Relaxed structures: P4/n SrBr2(001) on P41212 SiO2(001)

1 cell of SrBr2(001) on 5 of SiO2(001), with [010] along [120]; the film is strained by −4.5% and −4.5% in the plane and +4.6% along its normal. The learned potential PET-MAD placed the film on the substrate, for up to three pairs of terminations. DFT then relaxed up to 6 Å on each side of the interface, with the rest of the substrate held and the rest of the film rigid, and the same atoms of each slab alone.

The interface (60 Br, 110 O, 55 Si and 30 Sr atoms), relaxed in r2SCAN+rVV10:
255
Lattice="4.9536 9.9073 0 -9.9073 4.9536 0 0 0 56" pbc="T T F"
O -0.788 1.311 7.361
O -5.742 6.264 7.361
O -0.788 6.264 7.361
O -5.742 11.218 7.361
O -0.788 11.218 7.361
Si -9.432 5.897 8.106
Si -4.478 5.897 8.106
Si 0.475 5.897 8.106
Si -4.478 10.851 8.106
Si 0.475 10.851 8.106
O -8.805 4.433 8.273
O -3.851 4.433 8.273
O 1.103 4.433 8.273
O -3.851 9.386 8.273
O 1.103 9.386 8.273
O -3.611 1.916 9.041
O -8.564 6.87 9.041
O -3.611 6.87 9.041
O 1.343 6.87 9.041
O -3.611 11.824 9.041
Si -3.424 3.457 9.492
Si 1.529 3.457 9.492
Si -3.424 8.41 9.492
Si 1.529 8.41 9.492
Si -3.424 13.364 9.492
O -6.844 3.668 9.929
O -1.89 3.668 9.929
O -6.844 8.622 9.929
O -1.89 8.622 9.929
O 3.064 8.622 9.929
O -4.367 3.775 10.771
O 0.586 3.775 10.771
O -4.367 8.728 10.771
O 0.586 8.728 10.771
O -4.367 13.682 10.771
Si -5.907 3.99 11.204
Si -0.954 3.99 11.204
Si -5.907 8.944 11.204
Si -0.954 8.944 11.204
Si 4 8.944 11.204
O -6.117 5.529 11.642
O -1.163 5.529 11.642
O -6.117 10.483 11.642
O -1.163 10.483 11.642
O 3.79 10.483 11.642
O -1.302 3.046 12.462
O -6.256 7.999 12.462
O -1.303 7.999 12.462
O 3.651 7.999 12.462
O -1.303 12.953 12.462
Si -1.513 1.512 12.912
Si -6.466 6.466 12.912
Si -1.513 6.466 12.912
Si -6.466 11.42 12.912
Si -1.513 11.42 12.912
O -7.999 6.256 13.362
O -3.046 6.256 13.362
O 1.908 6.256 13.362
O -3.046 11.21 13.362
O 1.908 11.21 13.362
O -0.569 1.174 14.176
O -5.523 6.128 14.176
O -0.569 6.128 14.176
O -5.523 11.082 14.176
O -0.569 11.082 14.176
Si -8.943 5.918 14.625
Si -3.989 5.918 14.625
Si 0.964 5.918 14.625
Si -3.989 10.872 14.625
Si 0.964 10.872 14.625
O -8.733 4.385 15.075
O -3.779 4.385 15.075
O 1.174 4.385 15.075
O -3.779 9.338 15.075
O 1.174 9.338 15.075
O -3.651 1.908 15.889
O -8.605 6.862 15.889
O -3.651 6.862 15.889
O 1.302 6.862 15.889
O -3.651 11.815 15.889
Si -3.441 3.441 16.339
Si 1.512 3.441 16.339
Si -3.441 8.395 16.339
Si 1.513 8.395 16.339
Si -3.441 13.348 16.339
O -6.862 3.651 16.789
O -1.908 3.651 16.789
O -6.862 8.605 16.789
O -1.908 8.605 16.789
O 3.046 8.605 16.789
O -4.385 3.779 17.603
O 0.569 3.779 17.603
O -4.385 8.733 17.603
O 0.569 8.733 17.603
O -4.385 13.687 17.603
Si -5.918 3.989 18.053
Si -0.964 3.989 18.053
Si -5.918 8.943 18.053
Si -0.964 8.943 18.053
Si 3.989 8.943 18.053
O -6.128 5.523 18.503
O -1.174 5.523 18.503
O -6.128 10.476 18.503
O -1.174 10.476 18.503
O 3.779 10.476 18.503
O -1.302 3.046 19.317
O -6.256 7.999 19.317
O -1.303 7.999 19.317
O 3.651 7.999 19.317
O -1.303 12.953 19.317
Si -1.513 1.512 19.767
Si -6.466 6.466 19.767
Si -1.513 6.466 19.767
Si -6.466 11.42 19.767
Si -1.513 11.42 19.767
O 1.892 6.239 20.144
O -3.076 11.271 20.122
O 1.911 11.094 20.174
O -3.028 6.215 20.275
O -7.988 6.253 20.28
O -5.535 6.135 21.025
O -0.559 6.169 21.035
O -0.561 11.05 21.03
O -5.548 11.071 21.041
O -0.556 1.25 21.056
Si 0.98 5.922 21.429
Si -3.982 10.879 21.387
Si -4.024 5.934 21.519
Si 0.984 10.804 21.468
Si -8.939 5.989 21.565
O -3.708 9.331 21.731
O 1.135 4.378 21.878
O -3.91 4.412 22.036
O 1.18 9.311 22.049
O -8.796 4.468 22.092
O -3.489 1.892 22.635
O 1.449 6.805 22.684
O -3.632 11.797 22.653
O -3.771 6.937 22.752
O -8.547 6.969 22.816
Si -3.453 8.483 23.078
Si -3.481 3.389 23.199
Si 1.469 3.572 23.233
Si -3.472 13.296 23.235
Si 1.486 8.306 23.283
O -1.925 8.563 23.53
O -6.883 3.57 23.652
O -1.983 3.78 23.663
O -6.976 8.981 23.779
O 2.958 8.553 23.897
O -4.422 9.116 24.229
O -1.021 6.191 24.304
O 0.455 3.961 24.442
O -4.426 3.375 24.498
O 0.427 8.411 24.489
O -4.438 13.409 24.519
Si -0.998 4.633 24.59
Si -1.08 7.809 24.712
Si -5.852 9.653 24.699
Si -5.929 3.799 24.937
O -5.918 11.241 24.93
Si -5.909 12.921 24.998
Br -5.701 6.061 25.08
O -1.701 8 26.126
O -6.399 3.332 26.34
O 3.704 8.422 26.495
Br -1.784 4.216 26.697
Br -6.03 8.813 26.819
Br -9.12 6.298 27.08
Br 1.231 6.265 27.321
Sr 2.837 10.386 27.707
Sr -6.311 4.993 27.958
Sr -5.611 11.597 28.067
Sr -1.633 7.224 28.217
Sr 0.983 3.738 28.931
Br -4.297 2.735 29.058
Br -3.445 9.585 29.228
Br 0.239 9.232 29.287
Br -3.151 13.062 29.361
Br -4.015 6.138 29.724
Br 3.481 8.67 30.049
Br -0.975 2.057 30.479
Br -7.25 6.746 30.587
Br -6.945 10.273 30.649
Br -0.655 5.592 30.76
Sr -1.418 11.153 30.977
Sr -3.096 3.899 31.713
Sr -9.096 4.666 31.828
Sr 1.221 7.749 31.834
Sr -4.789 8.428 31.765
Br -6.261 3.791 32.713
Br -1.586 8.576 32.714
Br 1.114 10.997 32.712
Br -4.007 11.277 32.715
Br -3.924 6.183 33.633
Br 3.506 8.661 33.632
Br -1.532 3.847 34.553
Br -9.018 6.097 34.555
Br 1.17 6.268 34.553
Br -6.315 8.521 34.555
Sr -6.185 5.313 35.482
Sr -1.661 7.056 35.481
Sr 2.636 10.924 35.482
Sr -5.53 11.353 35.483
Sr 1.03 3.707 36.281
Br -4.479 2.858 36.59
Br 0.183 9.214 36.59
Br -3.37 9.509 36.59
Br -3.075 13.061 36.59
Br -3.923 6.184 37.339
Br 3.507 8.662 37.338
Br -0.894 2.08 38.089
Br -0.598 5.631 38.088
Br -7.249 6.737 38.088
Br -6.954 10.288 38.089
Sr -1.447 11.137 38.398
Sr -3.053 3.921 39.197
Sr -9.091 4.578 39.197
Sr 1.245 7.789 39.196
Sr -4.794 8.446 39.197
Br -6.261 3.791 40.126
Br -1.586 8.576 40.127
Br 1.114 10.997 40.124
Br -4.007 11.277 40.127
Br -3.924 6.183 41.045
Br 3.506 8.661 41.044
Br -1.532 3.847 41.966
Br -9.018 6.097 41.968
Br 1.17 6.268 41.965
Br -6.315 8.521 41.968
Sr -6.212 5.334 42.891
Sr -1.632 7.038 42.891
Sr 2.647 10.906 42.876
Sr -5.536 11.372 42.877
Sr 1.032 3.709 43.7
Br -4.512 2.843 43.861
Br -3.335 9.526 43.863
Br 0.188 9.198 44.003
Br -3.079 13.076 44.004
Br 3.509 8.661 44.74
Br -3.925 6.185 44.772
Br -0.881 2.05 45.489
Br -0.571 5.604 45.533
Br -7.276 6.766 45.537
Br -6.964 10.321 45.492
Sr -1.443 11.138 45.823
Sr -3.145 3.788 46.396
Sr -4.699 8.58 46.402
Sr 1.276 7.982 46.708
Sr -4.162 14.293 46.709
Br 1.058 10.966 47.429
Br -3.944 11.309 47.432
Br -6.041 4.003 47.455
Br -1.803 8.368 47.454
Br 3.509 8.665 48.62

The strained slab of P4/n SrBr2(001) alone (60 Br and 30 Sr atoms), relaxed in r2SCAN+rVV10:
90
Lattice="4.9536 9.9073 0 -9.9073 4.9536 0 0 0 35.84" pbc="T T F"
Br -3.923 6.167 6.638
Br -1.465 3.865 7.832
Br -9.236 5.88 7.803
Br 1.389 6.473 7.802
Br -6.384 8.485 7.829
Sr -6.165 5.505 8.547
Sr -1.69 6.848 8.549
Sr -2.225 1.144 8.866
Sr -5.627 11.212 8.863
Sr 1.03 3.701 9.448
Br 0.15 9.232 9.724
Br -3.05 13.025 9.725
Br -4.492 2.883 9.768
Br -3.364 9.467 9.772
Br -3.927 6.176 10.517
Br 3.503 8.654 10.49
Br -0.607 5.642 11.259
Br -7.243 6.709 11.259
Br -0.861 2.083 11.402
Br -6.99 10.269 11.401
Sr -1.45 11.13 11.558
Sr -3.067 3.932 12.384
Sr -9.068 4.549 12.369
Sr 1.213 7.805 12.369
Sr -4.787 8.421 12.386
Br -6.264 3.782 13.295
Br -1.589 8.567 13.296
Br 1.111 10.989 13.293
Br -4.01 11.269 13.296
Br -3.926 6.174 14.214
Br 3.504 8.653 14.213
Br -1.535 3.839 15.135
Br -9.021 6.089 15.137
Br 1.167 6.259 15.134
Br -6.317 8.512 15.137
Sr -6.188 5.304 16.064
Sr -1.663 7.048 16.063
Sr 2.633 10.915 16.064
Sr -5.532 11.345 16.064
Sr 1.027 3.699 16.862
Br -4.481 2.849 17.172
Br 0.181 9.206 17.172
Br -3.373 9.501 17.172
Br -3.078 13.053 17.172
Br -3.926 6.175 17.921
Br 3.504 8.653 17.92
Br -0.896 2.071 18.671
Br -0.601 5.623 18.67
Br -7.252 6.728 18.67
Br -6.956 10.28 18.671
Sr -1.45 11.129 18.98
Sr -3.056 3.912 19.778
Sr -9.094 4.569 19.778
Sr 1.242 7.78 19.778
Sr -4.797 8.437 19.779
Br -6.264 3.782 20.708
Br -1.589 8.567 20.708
Br 1.111 10.989 20.706
Br -4.01 11.269 20.709
Br -3.926 6.174 21.627
Br 3.504 8.653 21.626
Br -1.535 3.839 22.548
Br -9.021 6.089 22.55
Br 1.167 6.259 22.547
Br -6.317 8.512 22.55
Sr -6.215 5.325 23.473
Sr -1.635 7.029 23.473
Sr 2.644 10.897 23.457
Sr -5.539 11.363 23.459
Sr 1.029 3.7 24.281
Br -4.514 2.835 24.442
Br -3.338 9.517 24.444
Br 0.186 9.19 24.585
Br -3.081 13.067 24.585
Br 3.506 8.653 25.322
Br -3.927 6.177 25.353
Br -0.884 2.042 26.071
Br -0.574 5.596 26.115
Br -7.278 6.758 26.118
Br -6.967 10.312 26.073
Sr -1.446 11.129 26.405
Sr -3.148 3.779 26.978
Sr -4.702 8.571 26.983
Sr 1.273 7.974 27.29
Sr -4.165 14.284 27.291
Br -6.043 3.994 28.036
Br -1.806 8.36 28.036
Br 1.056 10.957 28.011
Br -3.947 11.301 28.014
Br 3.506 8.657 29.202

The interface (60 Br, 110 O, 55 Si and 30 Sr atoms), relaxed in r2SCAN+rVV10:
255
Lattice="4.9536 9.9073 0 -9.9073 4.9536 0 0 0 56" pbc="T T F"
O -1.911 1.301 7.127
O -6.865 6.255 7.127
O -1.911 6.255 7.127
O 3.043 6.255 7.127
O -1.911 11.208 7.127
Si -8.001 5.896 8.053
Si -3.047 5.896 8.053
Si 1.906 5.896 8.053
Si -3.047 10.85 8.053
Si 1.906 10.85 8.053
O -8.646 4.457 8.353
O -3.693 4.457 8.353
O 1.261 4.457 8.353
O -3.693 9.41 8.353
O 1.261 9.41 8.353
O -3.732 1.936 9.124
O -8.686 6.889 9.124
O -3.732 6.889 9.124
O 1.221 6.889 9.124
O -3.732 11.843 9.124
Si -3.45 3.454 9.6
Si 1.504 3.454 9.6
Si -3.45 8.407 9.6
Si 1.504 8.407 9.6
Si -3.45 13.361 9.6
O -6.868 3.633 10.072
O -1.915 3.633 10.072
O -6.868 8.587 10.072
O -1.915 8.587 10.072
O 3.039 8.587 10.072
O -4.394 3.786 10.86
O 0.56 3.786 10.86
O -4.394 8.74 10.86
O 0.56 8.74 10.86
O -4.394 13.693 10.86
Si -5.921 3.989 11.327
Si -0.968 3.989 11.327
Si -5.922 8.943 11.327
Si -0.968 8.943 11.327
Si 3.986 8.942 11.327
O -6.139 5.525 11.771
O -1.185 5.525 11.771
O -6.139 10.479 11.771
O -1.185 10.478 11.771
O 3.769 10.479 11.771
O -1.302 3.046 12.592
O -6.256 7.999 12.592
O -1.303 7.999 12.592
O 3.651 7.999 12.592
O -1.303 12.953 12.592
Si -1.513 1.512 13.042
Si -6.466 6.466 13.042
Si -1.513 6.466 13.042
Si -6.466 11.42 13.042
Si -1.513 11.42 13.042
O -7.999 6.256 13.492
O -3.046 6.256 13.492
O 1.908 6.256 13.492
O -3.046 11.21 13.492
O 1.908 11.21 13.492
O -0.569 1.174 14.306
O -5.523 6.128 14.306
O -0.569 6.128 14.306
O -5.523 11.082 14.306
O -0.569 11.082 14.306
Si -8.943 5.918 14.756
Si -3.989 5.918 14.756
Si 0.964 5.918 14.756
Si -3.989 10.872 14.756
Si 0.964 10.872 14.756
O -8.733 4.385 15.206
O -3.779 4.385 15.206
O 1.174 4.385 15.206
O -3.779 9.338 15.206
O 1.174 9.338 15.206
O -3.651 1.908 16.02
O -8.605 6.862 16.02
O -3.651 6.862 16.02
O 1.302 6.862 16.02
O -3.651 11.815 16.02
Si -3.441 3.441 16.469
Si 1.512 3.441 16.469
Si -3.441 8.395 16.469
Si 1.513 8.395 16.469
Si -3.441 13.348 16.469
O -6.862 3.651 16.919
O -1.908 3.651 16.919
O -6.862 8.605 16.919
O -1.908 8.605 16.919
O 3.046 8.605 16.919
O -4.385 3.779 17.733
O 0.569 3.779 17.733
O -4.385 8.733 17.733
O 0.569 8.733 17.733
O -4.385 13.687 17.733
Si -5.918 3.989 18.183
Si -0.964 3.989 18.183
Si -5.918 8.943 18.183
Si -0.964 8.943 18.183
Si 3.989 8.943 18.183
O -6.128 5.523 18.633
O -1.174 5.523 18.633
O -6.128 10.476 18.633
O -1.174 10.476 18.633
O 3.779 10.476 18.633
O -1.302 3.046 19.447
O -6.256 7.999 19.447
O -1.303 7.999 19.447
O 3.651 7.999 19.447
O -1.303 12.953 19.447
Si -1.513 1.512 19.897
Si -6.466 6.466 19.897
Si -1.513 6.466 19.897
Si -6.466 11.42 19.897
Si -1.513 11.42 19.897
O -3.072 11.21 20.234
O 1.896 6.219 20.28
O -8.002 6.324 20.369
O -3.047 6.284 20.377
O 1.924 11.15 20.404
O -5.544 6.029 21.134
O -0.554 1.208 21.17
O -0.577 6.163 21.167
O -5.515 11.078 21.165
O -0.575 11.095 21.177
Si 0.961 5.878 21.547
Si -3.955 10.844 21.528
Si -4.015 5.909 21.614
Si -8.928 5.996 21.651
Si 0.953 10.872 21.673
O -3.66 9.313 21.932
O 1.063 4.336 21.977
O -3.711 4.396 22.081
O -8.674 4.451 22.069
O 1.091 9.36 22.23
O -3.502 11.812 22.737
O 1.399 6.806 22.782
O -3.638 1.945 22.908
O -8.597 6.923 22.939
O -3.881 6.873 22.895
Si 1.471 3.544 23.338
Si -3.55 8.41 23.274
Si -3.447 13.324 23.265
Si -3.4 3.471 23.363
Si 1.429 8.294 23.392
O -6.925 8.872 23.705
O -2.014 8.354 23.788
O -6.913 3.715 23.856
O -1.939 3.719 23.948
O 2.878 8.604 24.014
O -4.483 9.003 24.41
O -4.531 13.514 24.433
O -4.437 3.829 24.575
O 0.519 3.94 24.581
O 0.389 8.292 24.629
O -6.005 11.196 24.591
Si -5.895 12.76 24.838
O -1.15 6.041 24.87
Si -1.058 7.644 24.866
Si -5.963 9.54 24.859
Si -5.93 3.853 25.089
Si -0.961 4.401 25.072
O -6.319 9.181 26.326
Br -3.325 11.306 26.417
O -6.267 4.143 26.544
O -1.28 3.965 26.569
Br -1.755 8.414 26.845
Br 3.794 8.486 27.001
Br 1.237 11.268 27.265
Br 1.01 6.221 27.53
Sr -0.576 2.01 27.953
Sr -2.024 5.712 28.203
Sr -5.886 10.277 28.263
Sr -1.545 12.487 28.382
Sr 1.113 8.774 29.09
Br -8.353 4.876 29.325
Br -4.151 7.903 29.386
Br -7.845 8.309 29.479
Br -4.528 4.437 29.57
Br -3.739 11.354 30.191
Br -1.226 3.778 30.253
Br 3.141 10.435 30.588
Br -0.801 7.154 30.81
Br 2.825 6.944 30.874
Br -0.443 10.716 30.858
Sr -6.253 6.378 31.195
Sr 1.012 4.802 32.027
Sr -2.899 9.042 32.012
Sr -4.676 13.607 31.988
Sr -3.553 2.928 32.057
Br -6.385 3.801 32.941
Br -3.685 6.222 32.938
Br -8.806 6.502 32.941
Br -6.106 8.923 32.94
Br -1.292 3.886 33.858
Br -3.769 11.315 33.859
Br 1.044 6.276 34.782
Br 3.747 8.699 34.782
Br -1.377 8.979 34.78
Br 1.325 11.399 34.78
Sr -0.421 1.624 35.71
Sr -2.163 6.149 35.709
Sr -6.03 10.445 35.709
Sr -1.506 12.188 35.708
Sr 1.185 8.839 36.508
Br -4.616 4.439 36.817
Br -8.169 4.734 36.817
Br -4.324 7.99 36.817
Br -7.874 8.286 36.817
Br -1.292 3.886 37.565
Br -3.768 11.316 37.566
Br 2.813 6.915 38.315
Br -0.739 7.212 38.316
Br 3.108 10.466 38.316
Br -0.443 10.763 38.315
Sr -6.246 6.362 38.625
Sr -3.554 3.014 39.423
Sr 0.971 4.756 39.424
Sr -2.899 9.052 39.423
Sr -4.639 13.578 39.424
Br -6.385 3.801 40.354
Br -3.685 6.222 40.351
Br -8.806 6.502 40.354
Br -6.106 8.923 40.353
Br -1.292 3.886 41.271
Br -3.769 11.315 41.272
Br 1.044 6.276 42.195
Br 3.747 8.699 42.195
Br -1.377 8.979 42.193
Br 1.325 11.399 42.192
Sr -0.428 1.643 43.104
Sr -2.152 6.13 43.103
Sr -6.057 10.466 43.118
Sr -1.478 12.17 43.118
Sr 1.187 8.841 43.926
Br -8.134 4.75 44.089
Br -4.357 7.975 44.088
Br -4.611 4.423 44.23
Br -7.878 8.3 44.23
Br -1.29 3.886 44.967
Br -3.77 11.317 44.998
Br -0.727 7.182 45.716
Br 3.098 10.499 45.719
Br 2.786 6.945 45.764
Br -0.416 10.736 45.76
Sr -6.242 6.362 46.05
Sr -2.99 8.92 46.623
Sr -4.544 13.712 46.629
Sr -3.523 3.207 46.935
Sr 0.946 4.564 46.936
Br -6.602 3.593 47.681
Br -3.74 6.191 47.656
Br -8.743 6.534 47.659
Br -5.886 9.135 47.682
Br -1.29 3.89 48.847
